Relaxed structures from a DFT study of C on O's site next to C on O's site in Ga2O3 (C2/m)

They can include metastable forms and reference structures, such as a clean host or a free molecule. Learned potentials proposed many of the starting structures, and made any amorphous part.

A periodic cell (C2Ga68O100, charge -1, net moment 1 μB), relaxed in DD-r2SCAN (26.5% exact exchange):
170
Lattice="-3.3153 -4.5262 -11.2031 -1.3831 -12.0698 5.6015 -10.7797 6.0349 -5.6015" pbc="T T T"
Ga -13.422 1.509 -15.179
O -13.016 -4.572 -13.424
O -12.956 -1.514 -13.4
O -13.017 1.542 -13.418
Ga -10.11 -2.99 -12.805
Ga -10.105 -0.023 -12.805
O -9.101 -4.531 -12.577
Ga -13.305 -3.046 -12.27
Ga -13.302 0.019 -12.266
Ga -13.313 -6.054 -12.24
C -9.17 -1.508 -11.898
O -11.431 -6.076 -11.569
O -5.297 -4.586 -11.565
O -11.527 -3.194 -11.63
O -11.523 0.177 -11.63
O -13.467 -7.566 -10.848
O -7.369 -6.075 -10.834
O -13.502 -4.583 -10.848
O -7.272 -3.195 -10.775
O -13.429 -1.504 -10.849
C -9.625 -1.509 -10.507
Ga -11.585 -7.55 -10.172
Ga -5.49 -6.046 -10.17
Ga -11.598 -4.536 -10.189
Ga -11.578 -1.512 -10.177
Ga -11.593 1.513 -10.187
Ga -11.583 -10.566 -10.147
Ga -5.493 -3.036 -10.139
O -3.593 -6.054 -9.855
O -9.69 -7.548 -9.834
O -9.699 -4.535 -9.828
O -9.693 1.513 -9.828
Ga -8.708 -6.031 -9.556
Ga -8.689 -2.995 -9.6
Ga -8.685 -0.027 -9.6
Ga -8.701 -9.051 -9.542
O -11.905 -12.074 -8.99
O -11.93 -9.053 -9.012
O -5.83 -7.554 -9.013
O -11.938 -6.043 -9.02
O -5.778 -4.56 -8.987
O -11.955 -3.034 -9.021
O -5.838 -1.503 -9.005
O -11.952 0.012 -9.022
O -11.929 3.02 -9.018
O -8.223 -12.054 -7.783
O -8.24 -9.044 -7.784
O -8.248 -6.034 -7.791
O -8.273 -3.014 -7.813
O -8.265 -0.004 -7.813
Ga -5.379 -10.568 -7.254
Ga -5.392 -7.547 -7.25
Ga -11.476 -6.036 -7.261
Ga -11.481 -3.025 -7.269
Ga -11.482 0.006 -7.27
Ga -11.472 3.01 -7.259
Ga -5.427 -13.6 -7.247
Ga -11.47 -9.057 -7.248
Ga -5.372 -4.526 -7.226
Ga -5.401 -1.495 -7.245
O -4.43 -12.1 -6.973
O -10.478 -10.553 -6.975
O -4.404 -9.051 -6.97
O -10.488 -7.539 -6.969
O -10.494 -4.528 -6.962
O -10.482 -1.509 -7.048
O -10.486 1.504 -6.966
O -10.469 4.507 -6.981
O -4.407 -6.045 -6.938
O -4.421 -2.998 -6.948
Ga -8.595 -4.521 -6.656
Ga -8.591 -1.508 -6.659
Ga -8.588 1.502 -6.656
Ga -8.599 -13.575 -6.626
Ga -8.58 -10.551 -6.614
Ga -8.592 -7.538 -6.632
Ga -2.525 -3.007 -6.634
O -6.749 -13.583 -5.954
O -6.675 -10.505 -5.956
O -12.808 -9.013 -5.969
O -6.711 -7.521 -5.955
O -12.803 -6.025 -5.967
O -6.721 -4.515 -5.958
O -6.731 -1.502 -5.959
O -6.718 1.509 -5.946
O -8.766 -3.014 -5.255
O -8.761 0 -5.256
O -8.651 -11.893 -5.173
O -8.746 -9.011 -5.234
O -8.756 -6.024 -5.243
O -2.717 -4.466 -5.238
O -2.685 -1.489 -5.238
O -8.749 3.01 -5.243
Ga -6.865 -9.033 -4.563
Ga -12.964 -7.547 -4.572
Ga -6.88 -6.025 -4.562
Ga -6.898 -3.007 -4.563
Ga -6.872 -12.041 -4.533
Ga -6.891 0.007 -4.546
Ga -6.889 3.016 -4.543
O -4.991 -15.077 -4.264
O -11.074 -1.531 -4.292
O -11.068 1.502 -4.254
O -4.994 -12.071 -4.231
O -4.968 -9.022 -4.228
O -11.067 -7.548 -4.239
O -4.984 -6.024 -4.225
O -11.072 -4.538 -4.242
O -5.011 -2.999 -4.221
O -4.994 0.005 -4.236
Ga -4.005 -13.576 -3.952
Ga -10.083 -9.063 -3.955
Ga -3.97 -7.522 -3.955
Ga -10.082 -6.043 -3.954
Ga -10.09 -3.03 -3.958
Ga -10.103 -0.019 -3.982
Ga -10.078 3.004 -3.957
Ga -4.019 -10.554 -3.948
Ga -4.016 -4.504 -3.942
Ga -4.007 -1.501 -3.943
O -7.161 -10.515 -3.38
O -7.217 -7.527 -3.404
O -7.233 -4.518 -3.41
O -7.246 -1.504 -3.409
O -7.215 1.513 -3.389
O -3.568 -13.568 -2.188
O -3.575 -10.555 -2.182
O -9.616 -9.058 -2.191
O -3.553 -7.534 -2.182
O -9.629 -6.043 -2.19
O -3.561 -4.518 -2.181
O -9.646 -3.034 -2.197
O -3.55 -1.511 -2.184
O -3.527 1.497 -2.18
Ga -6.759 -10.542 -1.618
Ga -6.772 -7.531 -1.642
Ga -6.78 -4.518 -1.646
Ga -6.78 -1.499 -1.646
O -5.79 -6.023 -1.359
O -11.879 -4.537 -1.375
O -5.795 -3.013 -1.362
O -5.794 -12.063 -1.347
O -5.789 -9.03 -1.308
Ga -3.9 -12.066 -1.031
Ga -3.892 -9.044 -1.034
Ga -9.965 -7.554 -1.037
Ga -3.896 -6.028 -1.033
Ga -9.983 -4.536 -1.038
Ga -3.898 -3.014 -1.028
Ga -3.887 -0.005 -1.015
O -2.022 -9.055 -0.366
O -2.018 -6.04 -0.365
O -8.107 -4.537 -0.357
O -2.015 -3.037 -0.363
O -8.096 -7.547 -0.346
O -4.065 -10.556 0.367
O -4.061 -7.542 0.367
O -10.141 -6.046 0.357
O -4.059 -4.536 0.367
Ga -2.186 -10.568 1.034
Ga -2.191 -7.552 1.035
Ga -2.182 -4.53 1.032
O -6.38 -9.052 1.448
O -6.368 -6.033 1.362
Ga -5.38 -10.567 1.67
Ga -5.381 -7.536 1.669
O -2.522 -12.078 2.182
O -2.53 -9.062 2.183
O -2.508 -6.041 2.183
Ga -2.067 -12.093 3.943

A periodic cell (C2Ga68O100, charge +2), relaxed in r2SCAN:
170
Lattice="-3.3555 -4.5596 -11.2827 -1.3864 -12.1589 5.6413 -10.8701 6.0794 -5.6413" pbc="T T T"
Ga -13.531 1.528 -15.263
Ga -13.535 -1.51 -15.242
O -13.05 -4.555 -13.482
O -13.066 -1.522 -13.473
O -13.06 1.515 -13.493
Ga -10.185 -3.031 -12.943
Ga -10.192 -0.003 -12.942
O -9.199 -4.554 -12.661
O -9.193 -1.516 -12.655
Ga -13.416 -6.068 -12.314
Ga -13.382 -3.048 -12.313
Ga -13.386 0.003 -12.321
O -5.372 -4.516 -11.721
O -11.506 -6.07 -11.625
O -11.502 -3.053 -11.62
O -11.517 -0.013 -11.629
O -7.436 -6.027 -11.129
O -13.574 -7.593 -10.928
O -13.569 -4.565 -10.918
O -7.444 -3.038 -10.945
O -13.571 -1.532 -10.917
Ga -5.517 -5.943 -10.41
Ga -5.553 -2.982 -10.265
Ga -11.686 -10.644 -10.232
Ga -11.707 -7.609 -10.241
Ga -11.682 -4.572 -10.227
Ga -11.67 -1.533 -10.228
Ga -11.691 1.506 -10.23
O -9.793 -7.628 -9.931
Ga -8.783 -6.124 -9.861
O -3.686 -6.077 -9.88
O -9.76 -1.55 -9.882
O -9.796 1.49 -9.884
O -9.734 -4.599 -9.829
Ga -8.784 -9.138 -9.583
Ga -8.74 -3.054 -9.603
Ga -8.783 -0.018 -9.613
O -12.051 -12.152 -9.069
O -12.034 -9.123 -9.08
O -12.032 -6.088 -9.077
O -5.902 -4.513 -9.145
O -12.018 -3.06 -9.072
O -5.928 -1.505 -9.073
O -12.045 -0.019 -9.073
O -12.016 3.037 -9.077
C -6.254 -7.518 -8.876
C -7.277 -6.823 -8.724
O -8.302 -12.185 -7.849
O -8.385 -9.161 -7.775
O -8.312 -3.052 -7.809
O -8.316 0.021 -7.839
Ga -5.447 -4.56 -7.362
Ga -5.445 -13.674 -7.308
Ga -5.466 -10.647 -7.297
Ga -11.563 -9.129 -7.313
Ga -11.566 -6.086 -7.314
Ga -11.553 -3.05 -7.306
Ga -5.446 -1.523 -7.304
Ga -11.565 -0.014 -7.31
Ga -11.566 3.039 -7.301
O -10.524 -7.592 -7.071
Ga -5.376 -7.616 -7.073
O -10.515 -4.586 -7.06
O -4.454 -12.154 -7.026
O -10.585 -10.649 -6.992
O -4.434 -9.149 -6.981
O -4.438 -6.065 -6.996
O -4.46 -3.051 -7.027
O -10.567 -1.53 -7.002
O -10.596 1.515 -6.984
O -10.583 4.562 -7.006
Ga -8.676 -13.696 -6.691
Ga -8.679 -10.719 -6.666
Ga -2.535 -3.04 -6.707
Ga -8.66 -1.469 -6.689
Ga -8.68 1.53 -6.658
Ga -8.746 -7.804 -6.458
Ga -8.722 -4.394 -6.49
O -6.831 -4.645 -6.086
O -6.778 -13.672 -6.004
O -6.789 -10.636 -5.977
O -12.891 -9.116 -6.008
O -12.888 -6.082 -6.02
O -6.787 -1.528 -5.993
O -6.788 1.523 -5.981
O -6.831 -7.63 -5.918
O -8.86 -6.098 -5.393
O -8.835 -12.172 -5.276
O -2.694 -4.556 -5.285
O -2.693 -1.527 -5.318
O -8.851 0.017 -5.271
O -8.853 3.047 -5.261
O -8.858 -9.19 -5.175
O -8.838 -2.993 -5.212
Ga -6.942 -12.152 -4.582
Ga -13.072 -7.611 -4.616
Ga -6.93 -6.092 -4.579
Ga -6.93 -2.997 -4.556
Ga -6.953 0.026 -4.584
Ga -6.957 3.048 -4.577
Ga -6.942 -9.147 -4.499
O -5.033 -15.192 -4.287
O -5.036 -12.156 -4.271
O -5.032 -9.109 -4.256
O -11.146 -7.608 -4.305
O -5.026 -6.096 -4.277
O -11.133 -4.55 -4.311
O -5.039 -3.055 -4.296
O -11.18 -1.495 -4.259
O -5.043 0.003 -4.275
O -11.213 1.545 -4.219
Ga -4.043 -13.675 -3.987
Ga -4.042 -10.639 -3.982
Ga -4.013 -7.605 -3.952
Ga -10.181 -6.082 -3.986
Ga -4.036 -4.57 -3.995
Ga -4.045 -1.521 -4.046
Ga -10.187 0.023 -3.963
Ga -10.231 -9.149 -3.906
Ga -10.211 -3.01 -3.925
O -7.299 -4.561 -3.47
O -7.296 -10.658 -3.397
O -7.33 -7.586 -3.407
O -7.305 -1.496 -3.434
O -7.313 1.531 -3.425
O -3.53 -1.528 -2.295
O -3.566 -13.684 -2.221
O -3.568 -10.639 -2.214
O -9.718 -9.117 -2.165
O -3.56 -7.599 -2.187
O -9.707 -6.078 -2.222
O -3.568 -4.566 -2.215
O -9.68 -3.024 -2.186
O -3.568 1.536 -2.245
Ga -6.841 -4.559 -1.674
Ga -6.845 -1.507 -1.67
Ga -6.825 -10.648 -1.625
Ga -6.837 -7.599 -1.637
O -5.833 -12.171 -1.364
O -5.836 -9.118 -1.378
O -5.842 -6.073 -1.385
O -11.944 -4.544 -1.403
O -5.845 -3.034 -1.408
Ga -3.921 0.015 -1.162
Ga -3.917 -12.163 -1.072
Ga -3.923 -9.129 -1.051
Ga -3.926 -3.028 -1.131
Ga -10.057 -7.588 -1.028
Ga -3.943 -6.085 -1.044
Ga -10.049 -4.556 -1.046
O -2.017 -9.133 -0.366
O -2.039 -6.082 -0.363
O -8.17 -4.567 -0.367
O -8.175 -7.594 -0.343
O -2.036 -3.024 -0.316
O -4.084 -10.643 0.34
O -4.088 -7.606 0.359
O -10.23 -6.078 0.354
O -4.096 -4.556 0.366
Ga -2.195 -10.639 1.022
Ga -2.205 -4.622 0.982
Ga -2.216 -7.612 1.053
O -6.431 -9.118 1.364
O -6.417 -6.088 1.384
Ga -5.432 -10.634 1.625
Ga -5.428 -7.611 1.663
O -2.523 -12.16 2.166
O -2.54 -9.131 2.197
O -2.579 -6.072 2.209
Ga -2.044 -12.143 3.925

A periodic cell (C2Ga68O100, charge +1, net moment 1 μB), relaxed in r2SCAN:
170
Lattice="-3.3555 -4.5596 -11.2827 -1.3864 -12.1589 5.6413 -10.8701 6.0794 -5.6413" pbc="T T T"
Ga -13.542 -1.492 -15.25
Ga -13.55 1.526 -15.258
O -13.062 -4.546 -13.489
O -13.064 -1.511 -13.483
O -13.054 1.528 -13.491
Ga -10.19 -3.039 -12.95
Ga -10.194 -0.008 -12.947
O -9.197 -4.557 -12.688
O -9.198 -1.524 -12.659
Ga -13.422 -6.066 -12.324
Ga -13.4 -3.033 -12.325
Ga -13.385 0.016 -12.321
O -5.391 -4.549 -11.662
O -11.523 -6.071 -11.645
O -11.519 -3.04 -11.638
O -11.518 -0.008 -11.634
O -7.479 -6.036 -11.091
O -13.579 -7.592 -10.93
O -13.578 -4.559 -10.927
O -7.451 -3.028 -10.939
O -13.574 -1.528 -10.919
Ga -5.61 -5.982 -10.258
Ga -5.548 -2.975 -10.26
Ga -11.702 -10.646 -10.228
Ga -11.712 -7.615 -10.244
Ga -11.697 -4.567 -10.24
Ga -11.675 -1.533 -10.24
Ga -11.675 1.522 -10.234
O -9.809 -7.643 -9.978
O -3.709 -6.074 -9.858
O -9.78 -4.565 -9.907
O -9.767 -1.54 -9.887
O -9.776 1.511 -9.891
Ga -8.824 -6.104 -9.794
Ga -8.79 -9.137 -9.598
Ga -8.758 -3.057 -9.609
Ga -8.783 -0.011 -9.62
O -12.057 -12.163 -9.072
O -12.043 -9.127 -9.073
O -12.033 -6.088 -9.082
O -5.89 -4.436 -9.097
O -12.035 -3.053 -9.075
O -5.921 -1.482 -9.075
O -12.037 -0.012 -9.089
O -12.019 3.038 -9.064
C -6.527 -7.043 -8.659
C -7.7 -6.636 -8.265
O -8.306 -12.197 -7.848
O -8.337 -9.243 -7.826
O -8.321 -3.066 -7.818
O -8.332 0.011 -7.842
Ga -5.443 -13.668 -7.303
Ga -5.469 -10.622 -7.314
Ga -11.547 -9.126 -7.306
Ga -11.555 -6.107 -7.314
Ga -5.437 -4.542 -7.325
Ga -11.552 -3.069 -7.312
Ga -5.437 -1.511 -7.308
Ga -11.542 -0.029 -7.339
Ga -11.579 3.039 -7.285
O -10.518 -7.605 -7.065
Ga -5.403 -7.575 -7.129
O -10.513 -4.597 -7.069
O -4.46 -12.139 -7.036
O -10.588 -10.659 -7
O -4.447 -9.114 -7.016
O -4.443 -3.026 -7.006
O -10.565 -1.546 -7.012
O -10.606 1.509 -6.976
O -10.595 4.558 -6.991
O -4.418 -6.036 -6.945
Ga -8.678 -13.699 -6.691
Ga -8.679 -10.704 -6.664
Ga -8.617 -7.697 -6.665
Ga -2.525 -3.033 -6.695
Ga -8.659 -1.49 -6.69
Ga -8.682 1.53 -6.677
Ga -8.699 -4.437 -6.511
O -6.778 -13.673 -6.002
O -6.776 -10.651 -5.984
O -12.885 -9.113 -6
O -12.88 -6.08 -6.01
O -6.8 -4.581 -6.029
O -6.784 -1.518 -6.002
O -6.792 1.523 -5.994
O -6.748 -7.643 -5.832
O -8.832 -6.063 -5.355
O -8.836 -12.165 -5.279
O -8.836 -9.13 -5.261
O -2.683 -4.543 -5.271
O -2.685 -1.516 -5.3
O -8.856 0.017 -5.276
O -8.861 3.04 -5.272
O -8.839 -2.999 -5.233
Ga -6.935 -12.138 -4.591
Ga -13.061 -7.606 -4.596
Ga -6.935 -6.1 -4.552
Ga -6.921 -3.021 -4.572
Ga -6.952 0.014 -4.592
Ga -6.961 3.041 -4.585
Ga -6.95 -9.121 -4.524
O -5.025 -15.179 -4.282
O -5.029 -12.155 -4.264
O -11.146 -7.598 -4.291
O -11.136 -4.549 -4.306
O -5.027 -3.049 -4.277
O -11.177 -1.494 -4.27
O -5.039 -0.001 -4.278
O -5.03 -9.122 -4.235
O -5.026 -6.081 -4.227
O -11.228 1.558 -4.212
Ga -4.033 -13.67 -3.976
Ga -4.037 -10.64 -3.973
Ga -10.176 -9.124 -3.966
Ga -4.027 -7.607 -3.966
Ga -10.163 -6.079 -3.997
Ga -4.023 -4.561 -3.978
Ga -4.034 -1.519 -4.02
Ga -10.189 0.029 -3.97
Ga -10.2 -3.011 -3.943
O -7.307 -10.639 -3.41
O -7.349 -7.587 -3.373
O -7.305 -4.559 -3.448
O -7.305 -1.51 -3.444
O -7.314 1.523 -3.436
O -3.523 -1.532 -2.268
O -3.556 -13.675 -2.209
O -3.558 -10.643 -2.205
O -9.731 -9.118 -2.191
O -3.567 -7.609 -2.196
O -9.722 -6.078 -2.218
O -3.566 -4.56 -2.193
O -9.705 -3.027 -2.192
O -3.564 1.52 -2.23
Ga -6.848 -4.558 -1.663
Ga -6.844 -1.512 -1.674
Ga -6.827 -10.64 -1.64
Ga -6.837 -7.6 -1.62
O -5.827 -12.155 -1.367
O -5.833 -9.118 -1.362
O -5.844 -6.071 -1.363
O -11.965 -4.551 -1.391
O -5.846 -3.038 -1.413
Ga -3.91 -12.161 -1.055
Ga -3.95 -6.098 -1.069
Ga -3.937 -3.019 -1.089
Ga -3.921 0.002 -1.117
Ga -3.919 -9.133 -1.049
Ga -10.067 -7.593 -1.044
Ga -10.066 -4.562 -1.048
O -2.015 -9.136 -0.365
O -2.033 -6.121 -0.407
O -8.189 -4.576 -0.37
O -8.187 -7.603 -0.341
O -2.04 -3.056 -0.285
O -4.08 -10.642 0.353
O -4.087 -7.601 0.361
O -10.243 -6.086 0.359
O -4.072 -4.538 0.388
Ga -2.173 -4.683 0.871
Ga -2.19 -10.649 1.036
Ga -2.213 -7.629 1.05
O -6.431 -9.123 1.368
O -6.428 -6.093 1.366
Ga -5.431 -10.638 1.641
Ga -5.435 -7.608 1.667
O -2.527 -12.16 2.191
O -2.54 -9.131 2.201
O -2.551 -6.053 2.178
Ga -2.081 -12.154 3.967

A periodic cell (C2Ga68O100, charge -1, net moment 1 μB), relaxed in r2SCAN:
170
Lattice="-3.3555 -4.5596 -11.2827 -1.3864 -12.1589 5.6413 -10.8701 6.0794 -5.6413" pbc="T T T"
Ga -13.546 1.52 -15.283
O -13.125 -4.605 -13.518
O -13.064 -1.525 -13.494
O -13.125 1.553 -13.512
Ga -10.201 -3.009 -12.9
Ga -10.196 -0.026 -12.899
O -9.187 -4.563 -12.668
Ga -13.423 -3.068 -12.357
Ga -13.419 0.018 -12.353
Ga -13.432 -6.099 -12.329
C -9.26 -1.52 -11.982
O -11.628 -3.214 -11.711
O -11.624 0.174 -11.711
O -11.534 -6.119 -11.649
O -5.354 -4.618 -11.645
O -13.586 -7.621 -10.928
O -7.441 -6.118 -10.914
O -13.621 -4.615 -10.927
O -7.345 -3.214 -10.853
O -13.546 -1.515 -10.929
C -9.709 -1.52 -10.582
Ga -11.701 -4.57 -10.261
Ga -11.673 -1.523 -10.252
Ga -11.696 1.525 -10.258
Ga -11.685 -10.644 -10.219
Ga -11.688 -7.606 -10.243
Ga -5.545 -6.09 -10.24
Ga -5.55 -3.058 -10.211
O -9.778 -7.604 -9.902
O -3.634 -6.099 -9.923
O -9.788 -4.567 -9.896
O -9.782 1.523 -9.896
Ga -8.772 -3.014 -9.665
Ga -8.768 -0.031 -9.665
Ga -8.781 -9.118 -9.608
Ga -8.788 -6.074 -9.622
O -12.017 -12.163 -9.055
O -12.042 -9.121 -9.076
O -5.896 -7.61 -9.078
O -12.051 -6.088 -9.084
O -5.844 -4.593 -9.052
O -12.068 -3.057 -9.086
O -5.905 -1.515 -9.07
O -12.065 0.012 -9.087
O -12.042 3.043 -9.083
O -8.338 -3.036 -7.868
O -8.329 -0.004 -7.869
O -8.287 -12.142 -7.837
O -8.304 -9.11 -7.839
O -8.313 -6.078 -7.847
Ga -5.481 -13.7 -7.3
Ga -5.43 -10.646 -7.307
Ga -11.567 -9.124 -7.301
Ga -5.442 -7.602 -7.304
Ga -11.574 -6.081 -7.315
Ga -5.423 -4.56 -7.281
Ga -11.58 -3.048 -7.324
Ga -5.453 -1.507 -7.299
Ga -11.581 0.006 -7.326
Ga -11.57 3.032 -7.313
O -10.571 -1.52 -7.109
O -4.473 -12.189 -7.027
O -10.567 -10.632 -7.027
O -4.446 -9.118 -7.021
O -10.577 -7.595 -7.02
O -4.449 -6.09 -6.989
O -10.584 -4.561 -7.013
O -4.464 -3.021 -7
O -10.576 1.515 -7.017
O -10.559 4.541 -7.033
Ga -8.682 -13.676 -6.671
Ga -8.654 -10.629 -6.662
Ga -8.667 -7.593 -6.68
Ga -8.67 -4.554 -6.704
Ga -2.553 -3.029 -6.683
Ga -8.666 -1.519 -6.706
Ga -8.664 1.513 -6.704
O -6.809 -13.683 -5.994
O -6.734 -10.584 -5.996
O -12.914 -9.081 -6.009
O -6.769 -7.577 -5.995
O -12.909 -6.07 -6.007
O -6.78 -4.549 -5.998
O -6.789 -1.513 -5.998
O -6.777 1.52 -5.987
O -8.821 -9.079 -5.274
O -8.83 -6.069 -5.283
O -2.745 -4.501 -5.278
O -8.841 -3.036 -5.294
O -2.713 -1.501 -5.278
O -8.836 0 -5.295
O -8.824 3.032 -5.283
O -8.727 -11.984 -5.212
Ga -6.932 -12.131 -4.566
Ga -6.923 -9.1 -4.594
Ga -13.07 -7.603 -4.604
Ga -6.937 -6.069 -4.593
Ga -6.956 -3.029 -4.594
Ga -6.949 0.007 -4.578
Ga -6.947 3.038 -4.576
O -5.036 -15.188 -4.292
O -5.038 -12.16 -4.26
O -5.012 -9.089 -4.255
O -11.158 -7.604 -4.267
O -5.027 -6.069 -4.253
O -11.163 -4.572 -4.27
O -11.163 -1.543 -4.324
O -5.037 0.005 -4.264
O -11.159 1.513 -4.281
O -5.054 -3.021 -4.249
Ga -4.043 -13.676 -3.978
Ga -4.055 -10.632 -3.974
Ga -10.166 -9.13 -3.981
Ga -4.003 -7.578 -3.981
Ga -10.165 -6.088 -3.98
Ga -4.051 -4.537 -3.968
Ga -10.173 -3.053 -3.984
Ga -4.043 -1.512 -3.969
Ga -10.187 -0.019 -4.007
Ga -10.16 3.027 -3.982
O -7.23 -10.593 -3.405
O -7.286 -7.583 -3.428
O -7.302 -4.552 -3.435
O -7.315 -1.514 -3.434
O -7.284 1.524 -3.413
O -3.589 -13.668 -2.204
O -3.597 -10.633 -2.198
O -9.685 -9.125 -2.207
O -3.574 -7.589 -2.196
O -9.698 -6.087 -2.205
O -3.582 -4.552 -2.196
O -9.713 -3.056 -2.212
O -3.571 -1.523 -2.199
O -3.548 1.507 -2.194
Ga -6.826 -7.587 -1.656
Ga -6.835 -4.551 -1.66
Ga -6.834 -1.509 -1.659
Ga -6.813 -10.62 -1.633
O -5.841 -12.152 -1.359
O -5.837 -6.067 -1.37
O -11.973 -4.57 -1.387
O -5.841 -3.035 -1.373
O -5.836 -9.097 -1.316
Ga -3.933 -12.155 -1.04
Ga -3.923 -9.111 -1.042
Ga -10.044 -7.61 -1.046
Ga -3.928 -6.072 -1.041
Ga -10.062 -4.57 -1.047
Ga -3.93 -3.036 -1.036
Ga -3.917 -0.005 -1.023
O -2.037 -9.121 -0.367
O -2.033 -6.084 -0.366
O -8.169 -4.571 -0.357
O -2.03 -3.059 -0.363
O -8.159 -7.603 -0.346
O -4.096 -10.634 0.367
O -4.093 -7.597 0.368
O -10.22 -6.09 0.358
O -4.09 -4.569 0.367
Ga -2.202 -10.646 1.042
Ga -2.206 -7.607 1.043
Ga -2.197 -4.564 1.041
O -6.415 -6.078 1.373
O -6.429 -9.119 1.469
Ga -5.419 -10.645 1.685
Ga -5.42 -7.591 1.684
O -2.548 -12.167 2.197
O -2.555 -9.129 2.197
O -2.533 -6.086 2.199
Ga -2.078 -12.181 3.97
